Relaxed structures from a DFT study of the Pt adatom on Si-terminated I4/mmm Pt2Si(110)

They can include metastable forms and reference structures, such as a clean host or a free molecule. Learned potentials proposed many of the starting structures, and made any amorphous part.

A slab (Pt91Si60), relaxed in r2SCAN with the first 60 atoms held:
151
Lattice="5.1604 16.2884 0 -11.4336 12.2163 0 0 0 23" pbc="T T F"
Si -1.906 2.036 6.5
Si -5.717 6.108 6.5
Si -1.636 6.108 6.5
Si -9.528 10.18 6.5
Si -5.447 10.18 6.5
Si -1.366 10.18 6.5
Si 2.715 10.18 6.5
Si -9.258 14.252 6.5
Si -5.177 14.252 6.5
Si -1.096 14.252 6.5
Si 2.985 14.252 6.5
Si -8.988 18.325 6.5
Si -4.907 18.325 6.5
Si -0.826 18.325 6.5
Si -4.637 22.397 6.5
Pt 0.135 2.036 7.894
Pt -1.771 4.072 7.894
Pt -3.676 6.108 7.894
Pt 0.405 6.108 7.894
Pt -5.582 8.144 7.894
Pt -1.501 8.144 7.894
Pt 2.58 8.144 7.894
Pt -7.487 10.18 7.894
Pt -3.406 10.18 7.894
Pt 0.675 10.18 7.894
Pt -9.393 12.216 7.894
Pt -5.312 12.216 7.894
Pt -1.231 12.216 7.894
Pt 2.85 12.216 7.894
Pt -7.218 14.252 7.894
Pt -3.137 14.252 7.894
Pt 0.945 14.252 7.894
Pt -9.123 16.288 7.894
Pt -5.042 16.288 7.894
Pt -0.961 16.288 7.894
Pt 3.12 16.288 7.894
Pt -6.948 18.325 7.894
Pt -2.867 18.325 7.894
Pt 1.214 18.325 7.894
Pt -4.772 20.36 7.894
Pt -0.691 20.36 7.894
Pt -6.678 22.397 7.894
Pt -2.597 22.397 7.894
Pt -4.503 24.433 7.894
Pt -6.408 26.469 7.894
Si 0 0 9.289
Si -3.811 4.072 9.289
Si 0.27 4.072 9.289
Si -7.622 8.144 9.289
Si -3.541 8.144 9.289
Si 0.54 8.144 9.289
Si -7.353 12.216 9.289
Si -3.272 12.216 9.289
Si 0.81 12.216 9.289
Si -7.083 16.288 9.289
Si -3.002 16.288 9.289
Si 1.079 16.288 9.289
Si -6.813 20.36 9.289
Si -2.732 20.36 9.289
Si -6.543 24.433 9.289
Pt 0.144 2.024 10.725
Pt -1.771 4.072 10.716
Pt -3.686 6.121 10.725
Pt 0.412 6.102 10.742
Pt 2.566 8.126 10.745
Pt -1.494 8.155 10.743
Pt -3.384 10.189 10.737
Pt 0.673 10.178 10.739
Pt -5.303 12.242 10.74
Pt -1.218 12.229 10.738
Pt 2.837 12.204 10.737
Pt -3.097 14.271 10.726
Pt 0.946 14.255 10.739
Pt -5.034 16.308 10.721
Pt -0.948 16.307 10.745
Pt 3.113 16.278 10.743
Pt -6.956 18.317 10.738
Pt -2.859 18.331 10.738
Pt 1.207 18.331 10.742
Pt -4.781 20.341 10.721
Pt -6.718 22.378 10.726
Pt -4.511 24.407 10.741
Pt -6.43 26.461 10.737
Pt -5.588 8.146 10.812
Pt -7.487 10.181 10.804
Pt -9.387 12.215 10.811
Pt -7.221 14.242 10.752
Pt -9.126 16.265 10.768
Pt -0.689 20.384 10.768
Pt -2.594 22.407 10.753
Si -1.609 6.129 12.147
Si -5.409 10.225 12.091
Si 2.683 10.153 12.143
Si -5.082 14.344 12.118
Si -1.065 14.28 12.143
Si -4.908 18.324 12.13
Si 3.229 18.304 12.148
Si -4.733 22.304 12.118
Si -4.404 26.424 12.09
Si -1.329 10.208 12.169
Si -9.217 14.224 12.226
Si 2.949 14.225 12.169
Si -8.981 18.307 12.164
Si -0.834 18.341 12.164
Si -0.598 22.426 12.228
Pt 0.084 2.124 13.515
Pt -1.77 4.073 13.526
Pt -3.624 6.022 13.514
Pt 0.431 6.156 13.594
Pt 2.564 8.137 13.623
Pt -1.52 8.188 13.609
Pt 0.681 10.196 13.622
Pt -3.307 10.344 13.601
Pt 2.789 12.159 13.608
Pt -1.17 12.275 13.608
Pt -5.057 12.427 13.597
Pt 0.939 14.238 13.621
Pt -3.032 14.348 13.624
Pt -6.981 14.447 13.607
Pt 3.138 16.245 13.609
Pt -9.047 16.313 13.645
Pt -0.945 16.295 13.623
Pt -4.95 16.378 13.626
Pt -6.948 18.338 13.614
Pt -2.867 18.31 13.613
Pt 1.188 18.277 13.594
Pt -4.866 20.27 13.626
Pt -0.768 20.335 13.646
Pt -2.834 22.202 13.607
Pt -6.784 22.301 13.624
Pt -4.759 24.221 13.599
Pt -6.506 26.307 13.602
Pt -5.804 7.257 14.432
Pt -6.089 9.96 14.352
Pt -8.882 10.394 14.352
Pt -9.171 13.096 14.424
Si -3.751 8.26 14.51
Si -11.228 12.103 14.513
Si -7.142 12.081 14.577
Si -2.672 24.562 14.577
Si 0.257 4.102 14.79
Si 1.363 20.332 14.788
Si 0.505 8.168 14.874
Si 0.81 12.217 14.938
Si 1.113 16.265 14.874
Si -3.117 12.339 15.007
Si -2.945 16.33 14.956
Si -6.994 16.366 14.951
Si -6.87 20.318 14.956
Si -2.822 20.281 14.951
Si -6.699 24.31 15.008

A slab (Pt91Si60), relaxed in r2SCAN with the first 60 atoms held:
151
Lattice="5.1604 16.2884 0 -11.4336 12.2163 0 0 0 23" pbc="T T F"
Si -1.906 2.036 6.5
Si -5.717 6.108 6.5
Si -1.636 6.108 6.5
Si -9.528 10.18 6.5
Si -5.447 10.18 6.5
Si -1.366 10.18 6.5
Si 2.715 10.18 6.5
Si -9.258 14.252 6.5
Si -5.177 14.252 6.5
Si -1.096 14.252 6.5
Si 2.985 14.252 6.5
Si -8.988 18.325 6.5
Si -4.907 18.325 6.5
Si -0.826 18.325 6.5
Si -4.637 22.397 6.5
Pt 0.135 2.036 7.894
Pt -1.771 4.072 7.894
Pt -3.676 6.108 7.894
Pt 0.405 6.108 7.894
Pt -5.582 8.144 7.894
Pt -1.501 8.144 7.894
Pt 2.58 8.144 7.894
Pt -7.487 10.18 7.894
Pt -3.406 10.18 7.894
Pt 0.675 10.18 7.894
Pt -9.393 12.216 7.894
Pt -5.312 12.216 7.894
Pt -1.231 12.216 7.894
Pt 2.85 12.216 7.894
Pt -7.218 14.252 7.894
Pt -3.137 14.252 7.894
Pt 0.945 14.252 7.894
Pt -9.123 16.288 7.894
Pt -5.042 16.288 7.894
Pt -0.961 16.288 7.894
Pt 3.12 16.288 7.894
Pt -6.948 18.325 7.894
Pt -2.867 18.325 7.894
Pt 1.214 18.325 7.894
Pt -4.772 20.36 7.894
Pt -0.691 20.36 7.894
Pt -6.678 22.397 7.894
Pt -2.597 22.397 7.894
Pt -4.503 24.433 7.894
Pt -6.408 26.469 7.894
Si 0 0 9.289
Si -3.811 4.072 9.289
Si 0.27 4.072 9.289
Si -7.622 8.144 9.289
Si -3.541 8.144 9.289
Si 0.54 8.144 9.289
Si -7.353 12.216 9.289
Si -3.272 12.216 9.289
Si 0.81 12.216 9.289
Si -7.083 16.288 9.289
Si -3.002 16.288 9.289
Si 1.079 16.288 9.289
Si -6.813 20.36 9.289
Si -2.732 20.36 9.289
Si -6.543 24.433 9.289
Pt 0.12 2.026 10.745
Pt -1.781 4.058 10.745
Pt -3.672 6.109 10.738
Pt 0.395 6.102 10.745
Pt -1.497 8.149 10.746
Pt 2.572 8.142 10.746
Pt -3.399 10.189 10.749
Pt -9.392 12.22 10.739
Pt -5.303 12.223 10.748
Pt -1.217 12.232 10.749
Pt -7.213 14.256 10.745
Pt -3.12 14.265 10.749
Pt -9.13 16.28 10.745
Pt -6.95 18.317 10.746
Pt -4.789 20.329 10.717
Pt -0.691 20.349 10.749
Pt -6.71 22.382 10.717
Pt -2.584 22.395 10.656
Pt -4.503 24.446 10.656
Pt -6.419 26.47 10.749
Pt -5.569 8.159 10.759
Pt -7.472 10.193 10.759
Pt 0.689 10.19 10.752
Pt 2.853 12.224 10.762
Pt 0.961 14.26 10.752
Pt -5.032 16.302 10.752
Pt -0.953 16.304 10.752
Pt 3.112 16.277 10.752
Pt -2.859 18.327 10.762
Pt 1.203 18.317 10.752
Si -4.661 22.375 12.024
Si -5.702 6.091 12.123
Si -9.544 10.197 12.124
Si -1.655 6.09 12.166
Si -5.47 10.159 12.2
Si -1.35 10.194 12.172
Si 2.741 10.214 12.191
Si -9.277 14.234 12.166
Si 3.014 14.231 12.192
Si -5.162 14.267 12.172
Si -1.063 14.283 12.165
Si -8.991 18.322 12.163
Si -4.873 18.347 12.191
Si 3.231 18.302 12.16
Si -0.845 18.355 12.192
Pt -2.593 22.399 13.397
Pt -4.501 24.437 13.397
Pt 0.096 1.987 13.597
Pt -1.822 4.037 13.597
Pt -3.725 6.076 13.592
Pt 0.383 6.085 13.582
Pt -1.527 8.132 13.579
Pt -3.411 10.179 13.575
Pt 0.712 10.21 13.593
Pt -9.429 12.17 13.593
Pt -5.313 12.212 13.575
Pt -1.173 12.257 13.593
Pt -7.232 14.227 13.579
Pt -3.092 14.306 13.593
Pt 0.991 14.277 13.613
Pt -9.148 16.268 13.582
Pt -5.011 16.323 13.593
Pt -0.933 16.332 13.613
Pt 3.113 16.267 13.618
Pt -6.935 18.343 13.583
Pt 1.193 18.32 13.618
Pt -8.834 20.373 13.583
Pt -4.778 20.399 13.593
Pt -6.639 22.389 13.593
Pt -5.673 8.092 13.652
Pt -7.546 10.093 13.653
Pt 2.969 12.231 13.687
Pt -2.846 18.441 13.686
Pt -0.76 20.368 13.673
Pt -6.405 26.4 13.674
Si 0.238 4.042 14.804
Si -3.592 8.14 14.786
Si 0.537 8.144 14.774
Si -7.36 12.166 14.786
Si -3.249 12.238 14.768
Si 0.884 12.233 14.831
Si -7.084 16.286 14.775
Si -2.98 16.361 14.83
Si 1.088 16.297 14.899
Si -6.812 20.361 14.877
Si 1.299 20.354 14.863
Si -2.59 24.313 14.93
Si -6.283 28.455 14.863
Si -2.862 20.616 15.022
Si -6.296 24.285 15.025
Pt -4.271 22.742 15.524

A slab (Pt91Si60), relaxed in r2SCAN with the first 60 atoms held:
151
Lattice="5.1604 16.2884 0 -11.4336 12.2163 0 0 0 23" pbc="T T F"
Si -1.906 2.036 6.5
Si -5.717 6.108 6.5
Si -1.636 6.108 6.5
Si -9.528 10.18 6.5
Si -5.447 10.18 6.5
Si -1.366 10.18 6.5
Si 2.715 10.18 6.5
Si -9.258 14.252 6.5
Si -5.177 14.252 6.5
Si -1.096 14.252 6.5
Si 2.985 14.252 6.5
Si -8.988 18.325 6.5
Si -4.907 18.325 6.5
Si -0.826 18.325 6.5
Si -4.637 22.397 6.5
Pt 0.135 2.036 7.894
Pt -1.771 4.072 7.894
Pt -3.676 6.108 7.894
Pt 0.405 6.108 7.894
Pt -5.582 8.144 7.894
Pt -1.501 8.144 7.894
Pt 2.58 8.144 7.894
Pt -7.487 10.18 7.894
Pt -3.406 10.18 7.894
Pt 0.675 10.18 7.894
Pt -9.393 12.216 7.894
Pt -5.312 12.216 7.894
Pt -1.231 12.216 7.894
Pt 2.85 12.216 7.894
Pt -7.218 14.252 7.894
Pt -3.137 14.252 7.894
Pt 0.945 14.252 7.894
Pt -9.123 16.288 7.894
Pt -5.042 16.288 7.894
Pt -0.961 16.288 7.894
Pt 3.12 16.288 7.894
Pt -6.948 18.325 7.894
Pt -2.867 18.325 7.894
Pt 1.214 18.325 7.894
Pt -4.772 20.36 7.894
Pt -0.691 20.36 7.894
Pt -6.678 22.397 7.894
Pt -2.597 22.397 7.894
Pt -4.503 24.433 7.894
Pt -6.408 26.469 7.894
Si 0 0 9.289
Si -3.811 4.072 9.289
Si 0.27 4.072 9.289
Si -7.622 8.144 9.289
Si -3.541 8.144 9.289
Si 0.54 8.144 9.289
Si -7.353 12.216 9.289
Si -3.272 12.216 9.289
Si 0.81 12.216 9.289
Si -7.083 16.288 9.289
Si -3.002 16.288 9.289
Si 1.079 16.288 9.289
Si -6.813 20.36 9.289
Si -2.732 20.36 9.289
Si -6.543 24.433 9.289
Pt 0.102 2.021 10.718
Pt 0.393 6.11 10.749
Pt 2.581 8.148 10.738
Pt 0.659 10.171 10.745
Pt -9.41 12.184 10.718
Pt -5.311 12.205 10.749
Pt -1.242 12.202 10.745
Pt 2.843 12.207 10.745
Pt 0.935 14.246 10.745
Pt -7.204 14.251 10.656
Pt -3.132 14.253 10.738
Pt -9.124 16.302 10.656
Pt -0.957 16.293 10.745
Pt 3.111 16.286 10.746
Pt -2.859 18.334 10.748
Pt -4.763 20.367 10.748
Pt -0.678 20.377 10.749
Pt -6.673 22.4 10.745
Pt -2.58 22.409 10.749
Pt -6.411 26.46 10.746
Pt -1.768 4.08 10.762
Pt -3.659 6.115 10.752
Pt -1.509 8.133 10.753
Pt -5.573 8.16 10.752
Pt -7.48 10.183 10.762
Pt -3.418 10.173 10.752
Pt -5.029 16.303 10.759
Pt -6.932 18.337 10.759
Pt 1.228 18.334 10.751
Pt -4.492 24.446 10.751
Si -9.281 14.23 12.024
Si -5.161 14.236 12.123
Si -9.004 18.341 12.124
Si -1.88 2.069 12.191
Si -5.684 6.139 12.164
Si -1.607 6.087 12.193
Si -9.493 10.203 12.191
Si -5.465 10.21 12.193
Si -1.389 10.158 12.16
Si 2.696 10.162 12.166
Si -1.115 14.234 12.166
Si 2.982 14.249 12.164
Si -4.93 18.303 12.2
Si -0.81 18.339 12.172
Si -4.622 22.411 12.172
Pt -7.213 14.253 13.396
Pt -9.121 16.292 13.396
Pt 0.174 2.028 13.593
Pt -3.63 6.133 13.613
Pt -1.506 8.123 13.619
Pt 2.545 8.098 13.592
Pt -5.554 8.188 13.613
Pt 0.636 10.131 13.598
Pt -3.427 10.175 13.618
Pt -1.282 12.181 13.598
Pt 2.825 12.194 13.582
Pt -9.398 12.255 13.593
Pt -3.184 14.219 13.592
Pt 0.921 14.228 13.582
Pt -0.987 16.275 13.578
Pt 3.139 16.3 13.582
Pt -2.871 18.324 13.575
Pt 1.251 18.354 13.593
Pt -4.772 20.356 13.575
Pt -0.633 20.402 13.593
Pt -6.693 22.371 13.578
Pt -2.552 22.451 13.593
Pt -4.47 24.466 13.593
Pt -6.395 26.486 13.582
Pt -1.652 4.086 13.686
Pt 0.408 6.039 13.674
Pt -7.465 10.297 13.687
Pt -5.38 12.223 13.674
Pt -5.133 16.236 13.652
Pt -7.005 18.236 13.653
Si -3.737 4.088 14.83
Si -7.601 8.217 14.831
Si 0.777 12.185 14.806
Si -3.052 16.284 14.786
Si 1.077 16.287 14.774
Si -6.82 20.31 14.786
Si -2.708 20.382 14.768
Si -6.544 24.429 14.774
Si 0.001 -0.001 14.875
Si 0.531 8.093 14.863
Si -3.532 8.152 14.899
Si -3.322 12.21 14.863
Si -7.21 16.168 14.928
Si 0.517 3.925 15.022
Si -7.482 12.472 15.023
Pt -8.889 14.595 15.522

A slab (Pt91Si60), relaxed in r2SCAN with the first 60 atoms held:
151
Lattice="5.1604 16.2884 0 -11.4336 12.2163 0 0 0 23" pbc="T T F"
Si -1.906 2.036 6.5
Si -5.717 6.108 6.5
Si -1.636 6.108 6.5
Si -9.528 10.18 6.5
Si -5.447 10.18 6.5
Si -1.366 10.18 6.5
Si 2.715 10.18 6.5
Si -9.258 14.252 6.5
Si -5.177 14.252 6.5
Si -1.096 14.252 6.5
Si 2.985 14.252 6.5
Si -8.988 18.325 6.5
Si -4.907 18.325 6.5
Si -0.826 18.325 6.5
Si -4.637 22.397 6.5
Pt 0.135 2.036 7.894
Pt -1.771 4.072 7.894
Pt -3.676 6.108 7.894
Pt 0.405 6.108 7.894
Pt -5.582 8.144 7.894
Pt -1.501 8.144 7.894
Pt 2.58 8.144 7.894
Pt -7.487 10.18 7.894
Pt -3.406 10.18 7.894
Pt 0.675 10.18 7.894
Pt -9.393 12.216 7.894
Pt -5.312 12.216 7.894
Pt -1.231 12.216 7.894
Pt 2.85 12.216 7.894
Pt -7.218 14.252 7.894
Pt -3.137 14.252 7.894
Pt 0.945 14.252 7.894
Pt -9.123 16.288 7.894
Pt -5.042 16.288 7.894
Pt -0.961 16.288 7.894
Pt 3.12 16.288 7.894
Pt -6.948 18.325 7.894
Pt -2.867 18.325 7.894
Pt 1.214 18.325 7.894
Pt -4.772 20.36 7.894
Pt -0.691 20.36 7.894
Pt -6.678 22.397 7.894
Pt -2.597 22.397 7.894
Pt -4.503 24.433 7.894
Pt -6.408 26.469 7.894
Si 0 0 9.289
Si -3.811 4.072 9.289
Si 0.27 4.072 9.289
Si -7.622 8.144 9.289
Si -3.541 8.144 9.289
Si 0.54 8.144 9.289
Si -7.353 12.216 9.289
Si -3.272 12.216 9.289
Si 0.81 12.216 9.289
Si -7.083 16.288 9.289
Si -3.002 16.288 9.289
Si 1.079 16.288 9.289
Si -6.813 20.36 9.289
Si -2.732 20.36 9.289
Si -6.543 24.433 9.289
Pt -1.764 4.055 10.727
Pt -3.693 6.117 10.727
Pt 0.399 6.102 10.747
Pt -1.507 8.14 10.746
Pt 2.561 8.123 10.744
Pt -3.39 10.188 10.736
Pt 0.652 10.163 10.744
Pt -5.303 12.245 10.741
Pt -1.223 12.224 10.738
Pt 2.821 12.176 10.728
Pt -7.189 14.259 10.742
Pt -3.088 14.278 10.722
Pt 0.934 14.251 10.724
Pt -9.116 16.304 10.737
Pt -5.014 16.336 10.721
Pt -0.937 16.318 10.741
Pt 3.124 16.283 10.746
Pt -6.941 18.332 10.738
Pt -2.836 18.347 10.741
Pt -4.775 20.349 10.724
Pt -6.721 22.37 10.728
Pt -2.603 22.401 10.746
Pt -4.521 24.399 10.737
Pt -6.443 26.453 10.738
Pt 0.137 2.024 10.805
Pt -5.594 8.147 10.805
Pt -7.501 10.175 10.809
Pt -9.399 12.202 10.808
Pt 1.246 18.339 10.77
Pt -0.675 20.392 10.77
Si 2.667 10.136 12.146
Si -5.414 10.225 12.089
Si 2.903 14.165 12.133
Si -9.211 14.281 12.089
Si -1.072 14.277 12.136
Si -5.051 14.371 12.111
Si -4.882 18.347 12.136
Si -4.731 22.32 12.132
Si -4.424 26.415 12.086
Si -1.638 6.108 12.16
Si -1.355 10.195 12.173
Si 3.299 18.25 12.238
Si -8.974 18.334 12.173
Si -0.801 18.349 12.166
Si -0.629 22.447 12.238
Pt -1.843 4.062 13.527
Pt -3.693 6.038 13.527
Pt 0.417 6.074 13.605
Pt 2.556 8.124 13.63
Pt -1.536 8.161 13.604
Pt 0.653 10.159 13.63
Pt -3.349 10.357 13.603
Pt 2.753 12.117 13.619
Pt -1.19 12.255 13.609
Pt -5.057 12.48 13.603
Pt 0.88 14.182 13.632
Pt -3.014 14.368 13.632
Pt -6.939 14.49 13.604
Pt 2.951 16.081 13.605
Pt -8.946 16.335 13.604
Pt -0.946 16.307 13.619
Pt -4.92 16.404 13.632
Pt -2.849 18.339 13.618
Pt 1.189 18.26 13.642
Pt -6.909 18.364 13.609
Pt -4.849 20.301 13.632
Pt -0.759 20.34 13.642
Pt -2.816 22.241 13.605
Pt -6.785 22.306 13.619
Pt -4.742 24.267 13.589
Pt -6.588 26.242 13.59
Pt -6.24 10.126 14.304
Pt -9.365 13.467 14.306
Pt -0.614 1.821 14.372
Pt -5.848 7.41 14.373
Pt -9.019 10.657 14.368
Si 0.377 3.865 14.522
Si -3.744 8.267 14.519
Si -7.29 12.275 14.452
Si -7.882 8.438 14.56
Si -11.157 11.939 14.561
Si 1.333 20.347 14.839
Si 0.495 8.104 14.861
Si 1.039 16.216 14.941
Si -2.809 20.325 14.941
Si 0.774 12.171 14.958
Si -3.138 12.352 15.004
Si -6.94 16.415 15.005
Si -2.928 16.358 14.97
Si -6.862 20.328 14.958
Si -6.713 24.274 15.023

A slab (Pt144Si96), relaxed in r2SCAN with the first 96 atoms held:
240
Lattice="20.675 4.0721 0 5.4303 20.3605 0 0 0 23" pbc="T T F"
Si 2.175 2.036 6.5
Si 6.256 2.036 6.5
Si 10.338 2.036 6.5
Si 2.445 6.108 6.5
Si 6.526 6.108 6.5
Si 10.607 6.108 6.5
Si 14.688 6.108 6.5
Si 18.77 6.108 6.5
Si 2.715 10.18 6.5
Si 6.796 10.18 6.5
Si 10.877 10.18 6.5
Si 14.958 10.18 6.5
Si 19.039 10.18 6.5
Si 7.066 14.252 6.5
Si 11.147 14.252 6.5
Si 15.228 14.252 6.5
Si 19.309 14.252 6.5
Si 7.336 18.324 6.5
Si 11.417 18.325 6.5
Si 15.498 18.324 6.5
Si 19.579 18.325 6.5
Si 23.66 18.325 6.5
Si 19.849 22.397 6.5
Si 23.93 22.397 6.5
Pt 4.216 2.036 7.894
Pt 8.297 2.036 7.894
Pt 2.31 4.072 7.894
Pt 6.391 4.072 7.894
Pt 10.472 4.072 7.894
Pt 14.554 4.072 7.894
Pt 18.634 4.072 7.894
Pt 4.486 6.108 7.894
Pt 8.567 6.108 7.894
Pt 12.648 6.108 7.894
Pt 16.729 6.108 7.894
Pt 20.81 6.108 7.894
Pt 2.58 8.144 7.894
Pt 6.661 8.144 7.894
Pt 10.742 8.144 7.894
Pt 14.823 8.144 7.894
Pt 18.904 8.144 7.894
Pt 4.756 10.18 7.894
Pt 8.837 10.18 7.894
Pt 12.918 10.18 7.894
Pt 16.999 10.18 7.894
Pt 21.08 10.18 7.894
Pt 6.931 12.216 7.894
Pt 11.012 12.216 7.894
Pt 15.093 12.216 7.894
Pt 19.174 12.216 7.894
Pt 5.026 14.252 7.894
Pt 9.107 14.252 7.894
Pt 13.188 14.252 7.894
Pt 17.269 14.252 7.894
Pt 21.35 14.252 7.894
Pt 7.201 16.288 7.894
Pt 11.282 16.288 7.894
Pt 15.363 16.288 7.894
Pt 19.444 16.288 7.894
Pt 23.525 16.288 7.894
Pt 5.295 18.324 7.894
Pt 9.376 18.324 7.894
Pt 13.457 18.325 7.894
Pt 17.538 18.325 7.894
Pt 21.619 18.325 7.894
Pt 7.471 20.36 7.894
Pt 11.552 20.36 7.894
Pt 15.633 20.36 7.894
Pt 19.714 20.36 7.894
Pt 23.795 20.36 7.894
Pt 17.808 22.397 7.894
Pt 21.889 22.397 7.894
Si 0 0 9.289
Si 4.351 4.072 9.289
Si 8.432 4.072 9.289
Si 12.513 4.072 9.289
Si 16.594 4.072 9.289
Si 4.621 8.144 9.289
Si 8.702 8.144 9.289
Si 12.783 8.144 9.289
Si 16.864 8.144 9.289
Si 20.945 8.144 9.289
Si 4.891 12.216 9.289
Si 8.972 12.216 9.289
Si 13.053 12.216 9.289
Si 17.134 12.216 9.289
Si 21.215 12.216 9.289
Si 5.16 16.288 9.289
Si 9.242 16.288 9.289
Si 13.322 16.288 9.289
Si 17.404 16.288 9.289
Si 21.485 16.288 9.289
Si 9.511 20.36 9.289
Si 13.592 20.36 9.289
Si 17.673 20.36 9.289
Si 21.754 20.36 9.289
Pt 4.216 2.036 10.741
Pt 8.297 2.036 10.741
Pt 2.31 4.072 10.741
Pt 6.391 4.072 10.741
Pt 10.472 4.072 10.741
Pt 14.554 4.072 10.741
Pt 18.634 4.072 10.741
Pt 4.486 6.108 10.741
Pt 8.567 6.108 10.741
Pt 12.648 6.108 10.741
Pt 16.729 6.108 10.741
Pt 20.81 6.108 10.741
Pt 2.58 8.144 10.741
Pt 6.661 8.144 10.741
Pt 10.742 8.144 10.741
Pt 14.823 8.144 10.741
Pt 18.904 8.144 10.741
Pt 4.756 10.18 10.741
Pt 8.837 10.18 10.741
Pt 12.918 10.18 10.741
Pt 16.999 10.18 10.741
Pt 21.08 10.18 10.741
Pt 6.931 12.216 10.741
Pt 11.012 12.216 10.741
Pt 15.093 12.216 10.741
Pt 19.174 12.216 10.741
Pt 5.026 14.252 10.741
Pt 9.107 14.252 10.741
Pt 13.188 14.252 10.741
Pt 17.269 14.252 10.741
Pt 21.35 14.252 10.741
Pt 7.201 16.288 10.741
Pt 11.282 16.288 10.741
Pt 15.363 16.288 10.741
Pt 19.444 16.288 10.741
Pt 23.525 16.288 10.741
Pt 5.295 18.324 10.741
Pt 9.376 18.324 10.741
Pt 13.457 18.325 10.741
Pt 17.538 18.325 10.741
Pt 21.619 18.325 10.741
Pt 7.471 20.36 10.741
Pt 11.552 20.36 10.741
Pt 15.633 20.36 10.741
Pt 19.714 20.36 10.741
Pt 23.795 20.36 10.741
Pt 17.808 22.397 10.741
Pt 21.889 22.397 10.741
Si 2.175 2.036 12.155
Si 6.256 2.036 12.155
Si 10.338 2.036 12.155
Si 2.445 6.108 12.155
Si 6.526 6.108 12.155
Si 10.607 6.108 12.155
Si 14.688 6.108 12.155
Si 18.77 6.108 12.155
Si 2.715 10.18 12.155
Si 6.796 10.18 12.155
Si 10.877 10.18 12.155
Si 14.958 10.18 12.155
Si 19.039 10.18 12.155
Si 7.066 14.252 12.155
Si 11.147 14.252 12.155
Si 15.228 14.252 12.155
Si 19.309 14.252 12.155
Si 7.336 18.324 12.155
Si 11.417 18.325 12.155
Si 15.498 18.324 12.155
Si 19.579 18.325 12.155
Si 23.66 18.325 12.155
Si 19.849 22.397 12.155
Si 23.93 22.397 12.155
Pt 4.216 2.036 13.59
Pt 8.297 2.036 13.59
Pt 2.31 4.072 13.59
Pt 6.391 4.072 13.59
Pt 10.472 4.072 13.59
Pt 14.554 4.072 13.59
Pt 18.634 4.072 13.59
Pt 4.486 6.108 13.59
Pt 8.567 6.108 13.59
Pt 12.648 6.108 13.59
Pt 16.729 6.108 13.59
Pt 20.81 6.108 13.59
Pt 2.58 8.144 13.59
Pt 6.661 8.144 13.59
Pt 10.742 8.144 13.59
Pt 14.823 8.144 13.59
Pt 18.904 8.144 13.59
Pt 4.756 10.18 13.59
Pt 8.837 10.18 13.59
Pt 12.918 10.18 13.59
Pt 16.999 10.18 13.59
Pt 21.08 10.18 13.59
Pt 6.931 12.216 13.59
Pt 11.012 12.216 13.59
Pt 15.093 12.216 13.59
Pt 19.174 12.216 13.59
Pt 5.026 14.252 13.59
Pt 9.107 14.252 13.59
Pt 13.188 14.252 13.59
Pt 17.269 14.252 13.59
Pt 21.35 14.252 13.59
Pt 7.201 16.288 13.59
Pt 11.282 16.288 13.59
Pt 15.363 16.288 13.59
Pt 19.444 16.288 13.59
Pt 23.525 16.288 13.59
Pt 5.295 18.324 13.59
Pt 9.376 18.324 13.59
Pt 13.457 18.325 13.59
Pt 17.538 18.325 13.59
Pt 21.619 18.325 13.59
Pt 7.471 20.36 13.59
Pt 11.552 20.36 13.59
Pt 15.633 20.36 13.59
Pt 19.714 20.36 13.59
Pt 23.795 20.36 13.59
Pt 17.808 22.397 13.59
Pt 21.889 22.397 13.59
Si 0 0 14.829
Si 4.351 4.072 14.829
Si 8.432 4.072 14.829
Si 12.513 4.072 14.829
Si 16.594 4.072 14.829
Si 4.621 8.144 14.829
Si 8.702 8.144 14.829
Si 12.783 8.144 14.829
Si 16.864 8.144 14.829
Si 20.945 8.144 14.829
Si 4.891 12.216 14.829
Si 8.972 12.216 14.829
Si 13.053 12.216 14.829
Si 17.134 12.216 14.829
Si 21.215 12.216 14.829
Si 5.16 16.288 14.829
Si 9.242 16.288 14.829
Si 13.322 16.288 14.829
Si 17.404 16.288 14.829
Si 21.485 16.288 14.829
Si 9.511 20.36 14.829
Si 13.592 20.36 14.829
Si 17.673 20.36 14.829
Si 21.754 20.36 14.829
